Relaxed structures from a DFT study of these cases:
- the reaction Ga(Me2amd)* + F* + H(Me2amd)(g) → Ga(Me2amd)2* + HF(g) (Me2amd = N,N'-dimethylacetamidinate) at a top Ga atom (originally bonded to 5 F) on GaF3(01-12) at its fivefold site
- the reaction Ga(Me2amd)2* + F* → Ga vacancy + GaF(Me2amd)2(g) (Me2amd = N,N'-dimethylacetamidinate) at a top Ga atom (originally bonded to 5 F) on GaF3(01-12) at its fivefold site
- the reaction Ga* + 3 F* → Ga vacancy + GaF3(g) at a top Ga atom (originally bonded to 5 F) on GaF3(01-12) at its fivefold site
- the reaction Ga* + 3 F* + 2 H(Me2amd)(g) → Ga vacancy + GaF(Me2amd)2(g) + 2 HF(g) (Me2amd = N,N'-dimethylacetamidinate) at a top Ga atom (originally bonded to 5 F) on GaF3(01-12) at its fivefold site
- the vacancy left by removing a top Ga atom (originally bonded to 5 F) and 3 F on GaF3(01-12) at its fivefold site
- the etch reaction GaF3(s) + 2 H(Me2amd)(g) → GaF(Me2amd)2(g) + 2 HF(g) (Me2amd = N,N'-dimethylacetamidinate) of bulk GaF3 (R-3c)
- a top Ga atom (originally bonded to 5 F) carrying 1 Me2amd (the surface has 1 F fewer; Me2amd = N,N'-dimethylacetamidinate) on GaF3(01-12) at its fivefold site
- a top Ga atom (originally bonded to 5 F) carrying 2 Me2amd (the surface has 2 F fewer; Me2amd = N,N'-dimethylacetamidinate) on GaF3(01-12) at its fivefold site

They can include metastable forms and reference structures, such as a clean host or a free molecule. Learned potentials proposed many of the starting structures, and made any amorphous part.

A slab (C8F142Ga48H18N4), relaxed in r2SCAN+rVV10 with the first 56 atoms held:
220
Lattice="14.2072 0 0 0.9766 14.1736 0 0 0 30" pbc="T T F"
F 6.819 0.623 6
F 13.922 0.623 6
F 3.511 4.167 6.001
F 10.614 4.166 6
F 7.306 7.71 6
F 14.411 7.71 6
F 3.999 11.253 6
F 11.103 11.253 6
F 2.131 0.551 7.268
F 9.235 0.551 7.268
F 4.355 1.89 7.332
F 11.459 1.89 7.331
F 5.927 4.095 7.269
F 13.031 4.095 7.268
F 1.047 5.433 7.332
F 8.151 5.433 7.331
F 2.62 7.638 7.269
F 9.723 7.638 7.268
F 4.843 8.977 7.332
F 11.947 8.977 7.331
F 6.415 11.182 7.269
F 13.519 11.181 7.269
F 1.536 12.52 7.332
F 8.639 12.52 7.331
Ga 0.254 0.226 7.605
Ga 7.357 0.226 7.605
Ga 4.05 3.77 7.606
Ga 11.153 3.77 7.605
Ga 0.742 7.313 7.606
Ga 7.846 7.313 7.605
Ga 4.538 10.857 7.606
Ga 11.642 10.857 7.605
Ga 3.792 0.278 8.02
Ga 10.896 0.278 8.02
Ga 0.484 3.821 8.02
Ga 7.588 3.821 8.02
Ga 4.28 7.365 8.02
Ga 11.384 7.365 8.02
Ga 0.973 10.908 8.02
Ga 8.076 10.908 8.02
F 7.137 2.047 8.249
F 14.241 2.047 8.249
F 2.252 3.317 8.225
F 9.355 3.317 8.225
F 3.829 5.591 8.25
F 10.933 5.591 8.249
F 6.048 6.86 8.226
F 13.151 6.86 8.225
F 7.626 9.134 8.249
F 14.729 9.134 8.25
F 2.74 10.403 8.226
F 9.844 10.403 8.225
F 4.318 12.678 8.249
F 11.421 12.678 8.249
F 6.536 13.947 8.225
F 13.639 13.947 8.225
F 4.588 3.442 9.461
F 11.642 3.46 9.505
F 1.227 7.035 9.526
F 8.339 7.008 9.472
F 5.074 10.538 9.458
F 12.17 10.529 9.454
F 1.76 14.064 9.461
F 8.855 14.076 9.463
F 3.415 0.886 9.71
F 10.521 0.855 9.718
F 7.236 4.428 9.709
F 14.326 4.397 9.712
F 3.918 7.976 9.707
F 10.962 7.994 9.674
F 7.7 11.518 9.707
F 14.799 11.512 9.71
F 2.486 4.412 10.841
F 13.334 7.958 10.805
F 2.948 11.527 10.843
F 12.871 0.843 10.865
F 5.767 0.901 10.855
F 1.037 2.214 10.889
F 8.127 2.246 10.864
F 11.927 5.75 10.891
F 4.841 5.788 10.874
F 6.241 7.992 10.855
F 1.527 9.339 10.869
F 8.597 9.341 10.934
F 10.059 11.521 10.872
F 12.383 12.847 10.907
F 5.302 12.887 10.872
F 9.597 4.424 10.95
Ga 0.474 0.443 11.208
Ga 7.573 0.484 11.207
Ga 4.28 4.023 11.207
Ga 8.034 7.554 11.239
Ga 4.742 11.105 11.194
Ga 11.865 11.071 11.203
Ga 11.402 3.988 11.315
Ga 11.619 7.54 11.382
Ga 0.935 7.57 11.365
Ga 4.027 0.487 11.474
Ga 11.124 0.456 11.487
Ga 0.742 4.003 11.476
Ga 7.831 4.023 11.47
Ga 4.503 7.565 11.482
Ga 1.21 11.065 11.474
Ga 8.3 11.13 11.466
F 9.804 7.074 11.722
F 2.227 0.05 11.838
F 9.306 0.044 11.836
F 13.159 3.511 11.818
F 6.021 3.586 11.819
F 7.499 5.836 11.831
F 2.745 7.108 11.837
F 4.225 9.408 11.843
F 11.343 9.369 11.792
F 6.489 10.72 11.835
F 13.604 10.688 11.842
F 0.94 12.902 11.85
F 8 12.961 11.827
F 3.75 2.311 11.854
F 10.829 2.266 11.86
F 0.422 5.788 11.851
F 0.085 1.05 12.985
F 7.182 1.13 12.985
F 3.919 4.678 12.991
F 0.579 8.138 13.023
F 7.589 8.147 13.003
F 11.482 11.589 13.041
F 4.327 11.793 12.955
F 11.165 4.582 13.133
F 11.644 0.022 13.235
F 4.569 0.156 13.248
F 1.371 3.672 13.221
F 8.359 3.667 13.221
F 12.114 7.255 13.174
F 8.853 10.912 13.232
F 5.071 7.233 13.255
F 1.746 10.756 13.259
F 9.925 8.506 13.757
F 11.961 2.323 14.337
F 13.498 4.617 14.336
F 8.725 6.074 14.324
F 9.574 1.076 14.406
F 6.308 4.617 14.391
F 5.366 9.595 14.363
F 6.729 11.794 14.359
F 2.46 0.944 14.466
F 4.864 2.476 14.512
F 1.637 6.003 14.634
F 3.057 8.056 14.641
F 13.79 11.318 14.572
Ga 4.946 11.386 14.605
F 1.942 12.99 14.593
F 9.144 13.171 14.577
Ga 0.647 0.64 14.663
Ga 7.775 0.819 14.677
Ga 4.516 4.298 14.662
Ga 8.343 7.865 14.688
Ga 11.981 11.256 14.745
Ga 11.254 7.736 14.756
Ga 11.743 4.128 14.899
Ga 1.002 4.256 15.039
Ga 8.13 4.328 15.026
F 12.194 9.321 15.007
Ga 4.275 0.708 15.087
Ga 11.371 0.679 15.056
Ga 4.853 7.835 15.086
Ga 1.451 11.121 15.1
Ga 8.49 11.44 15.053
F 0.551 2.365 15.338
F 9.915 3.896 15.312
F 8.049 9.597 15.292
F 13.228 0.246 15.43
F 6.136 0.328 15.398
F 2.895 3.831 15.413
F 11.649 6.111 15.417
F 6.692 7.419 15.423
F 3.349 10.857 15.382
F 11.949 12.949 15.431
F 7.631 2.469 15.461
F 4.452 5.954 15.522
F 1.083 9.271 15.509
F 10.325 10.931 15.468
F 4.802 13.015 15.462
Ga 1.651 7.482 15.823
F 9.803 7.771 16.001
H 6.457 9.741 16.491
F 12.226 3.795 16.56
F 7.718 4.956 16.608
F 10.918 1.091 16.689
F 3.882 1.232 16.713
N 14.226 6.899 16.745
F 8.027 11.85 16.697
N 4.673 8.704 16.828
H 13.651 8.904 16.846
F 1.129 11.604 16.758
N 0.658 4.658 16.891
C 5.622 9.76 17.175
H 5.155 10.756 17.163
C 14.127 5.687 17.309
H 12.357 7.771 17.285
C 13.432 7.971 17.349
N 2.769 7.517 17.424
H 1.676 2.933 17.477
C 3.719 8.43 17.689
H 14.131 2.855 17.76
C 0.802 3.502 17.79
H 12.231 5.923 18.23
H 6.035 9.623 18.174
H 2.133 5.753 18.331
H 13.661 8.1 18.412
C 13.211 5.521 18.484
C 2.316 6.785 18.614
H 13.072 4.481 18.74
H 0.975 3.833 18.815
H 3.763 10.236 18.804
C 3.691 9.165 19.001
H 1.411 7.198 19.068
H 13.582 6.074 19.351
H 3.101 6.767 19.367
H 2.766 8.983 19.536
H 4.533 8.897 19.643

A slab (C8F142Ga48H18N4), relaxed in r2SCAN+rVV10 with the first 56 atoms held:
220
Lattice="14.2072 0 0 0.9766 14.1736 0 0 0 30" pbc="T T F"
F 6.819 0.623 6
F 13.922 0.623 6
F 3.511 4.167 6.001
F 10.614 4.166 6
F 7.306 7.71 6
F 14.411 7.71 6
F 3.999 11.253 6
F 11.103 11.253 6
F 2.131 0.551 7.268
F 9.235 0.551 7.268
F 4.355 1.89 7.332
F 11.459 1.89 7.331
F 5.927 4.095 7.269
F 13.031 4.095 7.268
F 1.047 5.433 7.332
F 8.151 5.433 7.331
F 2.62 7.638 7.269
F 9.723 7.638 7.268
F 4.843 8.977 7.332
F 11.947 8.977 7.331
F 6.415 11.182 7.269
F 13.519 11.181 7.269
F 1.536 12.52 7.332
F 8.639 12.52 7.331
Ga 0.254 0.226 7.605
Ga 7.357 0.226 7.605
Ga 4.05 3.77 7.606
Ga 11.153 3.77 7.605
Ga 0.742 7.313 7.606
Ga 7.846 7.313 7.605
Ga 4.538 10.857 7.606
Ga 11.642 10.857 7.605
Ga 3.792 0.278 8.02
Ga 10.896 0.278 8.02
Ga 0.484 3.821 8.02
Ga 7.588 3.821 8.02
Ga 4.28 7.365 8.02
Ga 11.384 7.365 8.02
Ga 0.973 10.908 8.02
Ga 8.076 10.908 8.02
F 7.137 2.047 8.249
F 14.241 2.047 8.249
F 2.252 3.317 8.225
F 9.355 3.317 8.225
F 3.829 5.591 8.25
F 10.933 5.591 8.249
F 6.048 6.86 8.226
F 13.151 6.86 8.225
F 7.626 9.134 8.249
F 14.729 9.134 8.25
F 2.74 10.403 8.226
F 9.844 10.403 8.225
F 4.318 12.678 8.249
F 11.421 12.678 8.249
F 6.536 13.947 8.225
F 13.639 13.947 8.225
F 5.081 10.533 9.449
F 4.577 3.441 9.457
F 11.642 3.471 9.492
F 8.386 6.991 9.454
F 12.166 10.516 9.463
F 1.757 14.061 9.455
F 8.845 14.073 9.463
F 1.209 7.058 9.555
F 3.404 0.893 9.703
F 10.507 0.857 9.707
F 7.215 4.432 9.707
F 14.31 4.438 9.695
F 11.064 7.944 9.732
F 3.908 7.991 9.697
F 7.702 11.519 9.706
F 14.791 11.49 9.714
F 12.861 0.865 10.842
F 1.031 2.229 10.832
F 2.462 4.428 10.825
F 4.83 5.791 10.844
F 6.272 7.993 10.818
F 2.948 11.523 10.812
F 5.295 12.898 10.847
F 5.757 0.893 10.856
F 8.096 2.245 10.872
F 9.563 4.432 10.909
F 8.613 9.342 10.864
F 10.056 11.512 10.858
F 12.389 12.846 10.859
F 11.926 5.766 10.953
F 13.387 7.991 10.996
F 1.504 9.32 11.009
Ga 0.46 0.472 11.193
Ga 7.564 0.472 11.21
Ga 4.258 4.03 11.198
Ga 8.072 7.56 11.197
Ga 4.75 11.115 11.178
Ga 11.859 11.071 11.209
Ga 11.366 3.987 11.292
Ga 0.714 4.002 11.437
Ga 0.967 7.548 11.427
Ga 4.53 7.572 11.444
Ga 11.118 0.444 11.472
Ga 4.012 0.494 11.467
Ga 7.81 4.028 11.473
Ga 11.64 7.54 11.526
Ga 1.207 11.113 11.47
Ga 8.312 11.111 11.47
F 9.3 0.028 11.817
F 2.207 0.07 11.833
F 3.726 2.322 11.836
F 10.799 2.253 11.813
F 13.136 3.513 11.776
F 5.991 3.612 11.819
F 7.521 5.864 11.828
F 2.762 7.092 11.819
F 9.816 7.133 11.815
F 4.239 9.407 11.815
F 6.497 10.714 11.823
F 0.912 12.946 11.825
F 8.009 12.935 11.843
F 0.422 5.792 11.875
F 11.323 9.378 11.859
F 13.605 10.703 11.859
F 4.377 11.819 12.925
F 0.077 1.13 12.962
F 7.162 1.092 12.984
F 3.868 4.681 12.979
F 7.689 8.221 12.954
F 11.475 11.691 12.989
F 11.04 4.528 13.074
F 11.651 0.011 13.208
F 4.524 0.181 13.244
F 1.321 3.631 13.177
F 8.265 3.667 13.229
F 5.154 7.205 13.173
F 8.861 10.792 13.234
F 1.81 10.882 13.21
F 12.253 7.245 13.282
F 0.71 8.009 13.257
F 11.916 2.296 14.246
F 13.374 4.621 14.217
F 10.105 8.125 14.267
F 3.081 8.168 14.283
F 5.404 9.609 14.286
F 9.541 1.024 14.371
F 1.645 5.965 14.412
F 6.803 11.73 14.421
F 2.437 1.091 14.496
F 4.757 2.5 14.526
F 6.223 4.574 14.468
F 8.61 5.993 14.475
F 13.885 11.666 14.484
F 2.021 13.15 14.518
Ga 8.337 7.797 14.608
F 12.479 9.506 14.642
Ga 5.006 11.4 14.572
F 9.134 13.096 14.573
Ga 7.755 0.733 14.671
Ga 0.628 0.783 14.656
Ga 4.409 4.312 14.674
Ga 12.076 11.316 14.66
Ga 11.6 4.083 14.841
Ga 0.881 4.336 14.92
Ga 11.347 0.683 15.035
Ga 4.796 7.853 14.958
Ga 1.501 11.366 15.043
Ga 4.248 0.721 15.1
Ga 8.032 4.228 15.093
Ga 11.882 7.682 15.118
Ga 8.591 11.322 15.086
Ga 1.425 7.685 15.187
F 9.8 3.71 15.277
F 11.323 5.906 15.329
F 6.645 7.451 15.347
F 1.133 9.545 15.306
F 3.384 10.946 15.321
F 6.097 0.278 15.369
F 13.237 0.316 15.419
F 0.491 2.497 15.382
F 4.375 6.002 15.439
F 8.185 9.456 15.408
F 10.429 10.897 15.395
F 4.815 13.035 15.421
F 11.927 12.98 15.419
F 7.55 2.372 15.464
F 2.759 3.925 15.453
N 13.788 7.296 16.147
F 12.14 3.642 16.464
H 6.305 9.781 16.514
F 11.045 8.217 16.599
H 13.649 9.373 16.606
F 10.882 1.101 16.661
F 3.877 1.228 16.735
F 7.652 4.808 16.703
N 14.467 5.039 16.656
N 4.493 8.737 16.656
F 8.121 11.745 16.721
F 1.235 11.787 16.732
C 13.732 6.085 16.909
N 2.508 7.559 16.877
C 13.722 8.445 17.152
C 5.429 9.746 17.151
H 4.965 10.737 17.217
C 3.391 8.494 17.315
H 1.313 3.465 17.53
H 2.393 5.586 17.56
H 13.757 3.32 17.683
C 0.389 4.012 17.711
H 14.64 8.47 17.734
H 12.859 8.364 17.796
H 11.926 6.661 17.883
C 2.283 6.591 17.959
C 12.797 6.039 18.082
H 12.468 5.015 18.228
H 5.786 9.493 18.15
H 2.889 10.283 18.29
H 1.308 6.67 18.452
C 3.113 9.25 18.581
H 0.455 4.483 18.69
H 3.048 6.7 18.73
H 13.27 6.401 18.998
H 2.241 8.855 19.093
H 3.957 9.277 19.27
